Relaxed surfaces of C9S (C2/m)

Miller indices refer to the conventional cell with roughly a = 27.3 Å, b = 4.2 Å, c = 3.6 Å, beta = 95.6°. A slab's termination, or an adsorbate's site, needn't be the most stable one. Unless it was free, the lattice is the bulk crystal's, which may come from another functional.

A (20-1) slab (54 C and 6 S atoms), relaxed in r2SCAN+rVV10:
60
Lattice="4.1381 0 0 -2.069 13.8624 0 0 0 23.213" pbc="T T F"
S 2.135 6.671 6.659
C -0.66 5.493 6.95
C 0.793 5.493 6.949
C 1.429 4.266 7.251
C 2.842 4.266 7.252
C 0.757 3.064 7.535
C 3.514 3.064 7.536
C 1.444 1.856 7.803
C 2.828 1.856 7.804
C 0.763 0.651 8.054
C 3.509 0.651 8.054
C -0.625 13.305 8.289
C 0.758 13.305 8.289
C -1.312 12.087 8.509
C 1.444 12.087 8.51
C -0.641 10.869 8.713
C 0.772 10.869 8.713
C -1.279 9.62 8.903
C 1.409 9.62 8.904
S 0.062 8.418 9.068
S 2.074 6.066 10.421
C -0.723 4.876 10.652
C 0.728 4.876 10.65
C 1.364 3.636 10.898
C 2.777 3.636 10.899
C 0.692 2.425 11.139
C 3.448 2.425 11.139
C 1.377 1.209 11.375
C 2.762 1.209 11.375
C 0.696 0 11.606
C 3.442 0 11.607
C -0.693 12.653 11.838
C 0.692 12.653 11.838
C -1.379 11.438 12.074
C 1.377 11.437 12.074
C -0.708 10.226 12.314
C 0.705 10.226 12.315
C 1.341 8.987 12.563
C 2.792 8.987 12.561
S -0.005 7.797 12.792
S 2.007 5.444 14.146
C 0.66 4.242 14.309
C 3.348 4.242 14.31
C 1.297 2.993 14.5
C 2.71 2.993 14.5
C 0.625 1.776 14.704
C 3.381 1.775 14.704
C 1.311 0.557 14.924
C 2.694 0.557 14.924
C -1.44 13.212 15.159
C 1.306 13.212 15.16
C -0.759 12.007 15.409
C 0.626 12.007 15.41
C -1.445 10.798 15.678
C 1.312 10.798 15.678
C -0.773 9.596 15.961
C 0.64 9.596 15.962
C 1.276 8.37 16.264
C 2.729 8.369 16.263
S -0.066 7.191 16.554

A (30-1) slab (108 C and 12 S atoms), relaxed in r2SCAN+rVV10:
120
Lattice="4.1381 0 0 0 28.6176 0 0 0 23.1874" pbc="T T F"
S 2.069 8.371 6.65
C 0.727 7.165 6.783
C 3.412 7.165 6.783
C 1.363 5.91 6.921
C 2.775 5.91 6.921
C 0.691 4.681 7.046
C 3.447 4.681 7.046
C 0.696 2.22 7.244
C 3.442 2.22 7.244
C 1.377 3.448 7.154
C 2.761 3.448 7.154
C 1.377 0.991 7.319
C 2.761 0.991 7.319
S 2.069 24.661 7.447
C 0.725 25.875 7.44
C 3.413 25.875 7.44
C 1.363 27.138 7.418
C 2.775 27.138 7.418
C 0.691 28.372 7.378
C 3.447 28.372 7.378
S 0 22.156 8.455
C 1.343 20.951 8.578
C 2.795 20.951 8.578
C 0.707 19.695 8.712
C 3.432 19.695 8.712
C 1.378 18.466 8.838
C 2.76 18.466 8.838
C 0.692 17.233 8.948
C 3.446 17.233 8.948
C 1.373 16.006 9.041
C 2.765 16.006 9.041
C 0.692 14.778 9.12
C 3.446 14.778 9.12
C 1.344 11.044 9.25
C 2.794 11.044 9.25
C 0.706 12.307 9.225
C 3.432 12.307 9.225
C 1.378 13.541 9.181
C 2.76 13.541 9.181
S 0 9.83 9.256
S 2.069 7.278 10.305
C 0.726 6.068 10.378
C 3.412 6.068 10.378
C 0.691 3.574 10.542
C 3.447 3.574 10.542
C 1.363 4.807 10.461
C 2.776 4.807 10.461
C 1.377 2.338 10.618
C 2.761 2.338 10.618
C 0.696 1.109 10.692
C 3.442 1.109 10.692
C 0.691 27.262 10.845
C 3.447 27.262 10.845
C 1.377 28.498 10.767
C 2.761 28.498 10.767
C 1.362 26.03 10.928
C 2.776 26.03 10.928
C 0.726 24.769 11.016
C 3.412 24.769 11.016
S 2.069 23.559 11.092
S 0 21.04 12.095
C 1.343 19.831 12.172
C 2.795 19.831 12.172
C 1.378 17.338 12.342
C 2.76 17.338 12.342
C 0.707 18.57 12.259
C 3.432 18.57 12.259
C 0.692 16.102 12.42
C 3.446 16.102 12.42
C 1.373 14.873 12.495
C 2.765 14.873 12.495
C 1.378 12.407 12.646
C 2.76 12.407 12.646
C 0.692 13.643 12.569
C 3.446 13.643 12.569
C 0.707 11.175 12.726
C 3.432 11.175 12.726
C 1.343 9.914 12.809
C 2.795 9.914 12.809
S 0 8.703 12.882
C 0.725 4.938 13.938
C 3.413 4.938 13.938
S 2.069 6.152 13.932
C 0.691 2.441 14.006
C 3.447 2.441 14.006
C 1.363 3.675 13.963
C 2.775 3.675 13.963
C 1.377 1.204 14.068
C 2.761 1.204 14.068
C 0.696 28.593 14.146
C 3.442 28.593 14.146
C 1.377 27.366 14.24
C 2.761 27.366 14.24
C 0.691 26.133 14.35
C 3.447 26.133 14.35
C 1.363 24.905 14.475
C 2.776 24.905 14.475
C 0.726 23.649 14.61
C 3.412 23.649 14.61
S 2.069 22.443 14.732
C 1.344 18.725 15.747
C 2.794 18.725 15.747
S 0 19.938 15.74
C 1.378 16.227 15.809
C 2.76 16.227 15.809
C 0.706 17.461 15.769
C 3.432 17.461 15.769
C 1.373 13.761 15.943
C 2.765 13.761 15.943
C 0.692 14.99 15.868
C 3.446 14.99 15.868
C 0.692 12.534 16.034
C 3.446 12.534 16.034
C 1.378 11.301 16.141
C 2.76 11.301 16.141
C 0.706 10.072 16.266
C 3.432 10.072 16.266
C 1.343 8.816 16.404
C 2.796 8.816 16.404
S 0 7.611 16.538

A (40-1) slab (72 C and 8 S atoms), relaxed in r2SCAN+rVV10:
80
Lattice="4.1381 0 0 -2.069 14.9695 0 0 0 24.2814" pbc="T T F"
S 0 8.818 6.64
C -1.344 10.024 6.782
C 1.344 10.024 6.782
C -0.706 11.281 6.914
C 0.706 11.281 6.914
C -1.378 12.511 7.022
C 1.378 12.511 7.022
C -0.692 13.746 7.109
C 0.692 13.746 7.109
C 0.696 0.006 7.176
C 3.442 0.006 7.176
C 1.377 1.235 7.227
C 2.761 1.235 7.227
C 0.691 2.473 7.262
C 3.447 2.473 7.262
C 1.362 3.708 7.283
C 2.776 3.708 7.283
C 0.726 4.971 7.298
C 3.412 4.971 7.298
S 2.069 6.183 7.318
S 0 7.287 10.087
C 1.343 8.496 10.175
C 2.795 8.496 10.175
C -0.707 9.757 10.257
C 0.707 9.757 10.257
C -1.378 10.99 10.335
C 1.378 10.99 10.335
C -0.692 12.226 10.412
C 0.692 12.226 10.412
C -1.373 13.455 10.486
C 1.373 13.455 10.486
C 0.691 0.952 10.615
C 3.447 0.952 10.615
C -0.692 14.684 10.554
C 0.692 14.684 10.554
C 1.362 2.185 10.668
C 2.776 2.185 10.668
C 0.726 3.448 10.722
C 3.412 3.448 10.722
S 2.069 4.658 10.78
S 0 5.756 13.501
C 1.343 6.967 13.56
C 2.795 6.967 13.56
C -0.707 8.229 13.613
C 0.707 8.229 13.613
C 1.378 9.463 13.667
C 2.76 9.463 13.667
C -0.692 10.7 13.728
C 0.692 10.7 13.728
C -1.373 11.93 13.796
C 1.373 11.93 13.796
C -0.692 13.159 13.869
C 0.692 13.159 13.869
C -1.378 14.395 13.946
C 1.378 14.395 13.946
C 1.362 0.658 14.025
C 2.776 0.658 14.025
C 0.726 1.919 14.107
C 3.412 1.919 14.107
S 2.069 3.127 14.195
S 0 4.232 16.963
C 1.343 5.444 16.984
C 2.795 5.444 16.984
C -0.707 6.707 16.999
C 0.707 6.707 16.999
C 1.378 7.942 17.02
C 2.76 7.942 17.02
C -0.692 9.18 17.055
C 0.692 9.18 17.055
C -1.373 10.409 17.105
C 1.373 10.409 17.105
C -0.692 11.639 17.172
C 0.692 11.639 17.172
C -1.378 12.874 17.259
C 1.378 12.874 17.259
C -0.706 14.104 17.368
C 0.706 14.104 17.368
C 0.725 0.391 17.499
C 3.413 0.391 17.499
S 2.069 1.596 17.641

A (60-1) slab (72 C and 8 S atoms), relaxed in r2SCAN+rVV10:
80
Lattice="4.1381 0 0 -2.069 16.8248 0 0 0 25.6188" pbc="T T F"
S 0 10.881 6.65
C -1.342 12.038 7.018
C 1.342 12.038 7.018
C -0.706 13.245 7.393
C 0.706 13.245 7.393
C -1.378 14.428 7.745
C 1.378 14.428 7.745
C -0.692 15.62 8.08
C 0.692 15.62 8.08
C -1.373 16.81 8.395
C 1.373 16.81 8.395
C 1.377 1.179 8.695
C 2.761 1.179 8.695
C 0.691 2.383 8.981
C 3.447 2.383 8.981
C 1.362 3.588 9.252
C 2.776 3.588 9.252
C 0.726 4.821 9.523
C 3.412 4.821 9.523
S 0 8.698 9.689
S 2.069 6.004 9.787
C 1.343 9.865 10.016
C 2.795 9.865 10.016
C -0.706 11.083 10.354
C 0.706 11.083 10.354
C -1.378 12.274 10.684
C 1.378 12.274 10.684
C -0.692 13.468 11.013
C 0.692 13.468 11.013
C -1.373 14.656 11.337
C 1.373 14.656 11.337
C -0.692 15.846 11.654
C 0.692 15.846 11.654
C 0.691 0.22 11.966
C 3.447 0.22 11.966
C 1.362 1.417 12.269
C 2.776 1.417 12.269
C 0.726 2.643 12.576
C 3.412 2.643 12.576
S 0 6.542 12.742
S 2.069 3.817 12.877
C 1.343 7.716 13.043
C 2.795 7.716 13.043
C -0.707 8.942 13.35
C 0.707 8.942 13.35
C 1.378 10.139 13.653
C 2.76 10.139 13.653
C -0.692 11.338 13.964
C 0.692 11.338 13.964
C -1.373 12.528 14.282
C 1.373 12.528 14.282
C -0.692 13.716 14.606
C 0.692 13.716 14.606
C -1.378 14.91 14.935
C 1.378 14.91 14.935
C -0.706 16.101 15.264
C 0.706 16.101 15.264
C 0.726 0.494 15.602
C 3.412 0.494 15.602
S 0 4.355 15.832
S 2.069 1.66 15.929
C 1.343 5.537 16.096
C 2.795 5.537 16.096
C -0.707 6.771 16.366
C 0.707 6.771 16.366
C 1.378 7.976 16.637
C 2.76 7.976 16.637
C -0.692 9.18 16.924
C 0.692 9.18 16.924
C 1.373 10.374 17.224
C 2.765 10.374 17.224
C -0.692 11.564 17.539
C 0.692 11.564 17.539
C -1.378 12.756 17.873
C 1.378 12.756 17.873
C -0.706 13.939 18.225
C 0.706 13.939 18.225
C -1.342 15.146 18.601
C 1.342 15.146 18.601
S 0 16.303 18.968

A (001) slab (54 C and 6 S atoms), relaxed in r2SCAN+rVV10:
60
Lattice="4.1381 0 0 -2.069 13.6866 0 0 0 26.4286" pbc="T T F"
S 2.069 5.795 6.697
C 0.727 4.735 7.288
C 3.411 4.735 7.288
C 1.363 3.627 7.895
C 2.775 3.627 7.895
C 0.691 2.538 8.477
C 3.447 2.538 8.477
C 1.377 1.439 9.048
C 2.761 1.439 9.048
C 0.696 0.341 9.602
C 3.442 0.341 9.602
C -0.692 12.923 10.146
C 0.692 12.923 10.146
S 2.069 6.169 10.463
C -1.378 11.807 10.681
C 1.378 11.807 10.681
C -0.726 5.085 11.007
C 0.726 5.085 11.007
C -0.706 10.688 11.203
C 0.706 10.688 11.203
C 1.363 3.957 11.576
C 2.775 3.957 11.576
C -1.344 9.537 11.724
C 1.344 9.537 11.724
C 0.691 2.852 12.127
C 3.447 2.852 12.127
S 0 8.424 12.208
C 1.377 1.741 12.674
C 2.761 1.741 12.674
C 0.696 0.635 13.214
C 3.442 0.635 13.214
C -0.692 13.216 13.755
C 0.692 13.216 13.755
S 2.069 6.532 14.221
C -1.378 12.105 14.302
C 1.378 12.105 14.302
C -0.725 5.419 14.704
C 0.725 5.419 14.704
C -0.706 11 14.853
C 0.706 11 14.853
C 1.363 4.268 15.225
C 2.775 4.268 15.225
C -1.343 9.871 15.422
C 1.343 9.871 15.422
C 0.691 3.15 15.747
C 3.447 3.15 15.747
S 0 8.787 15.966
C 1.377 2.034 16.282
C 2.761 2.034 16.282
C 0.696 0.929 16.826
C 3.442 0.929 16.826
C -0.692 13.517 17.381
C 0.692 13.517 17.381
C -1.378 12.418 17.951
C 1.378 12.418 17.951
C -0.706 11.329 18.534
C 0.706 11.329 18.534
C -1.342 10.221 19.141
C 1.342 10.221 19.141
S 0 9.161 19.731
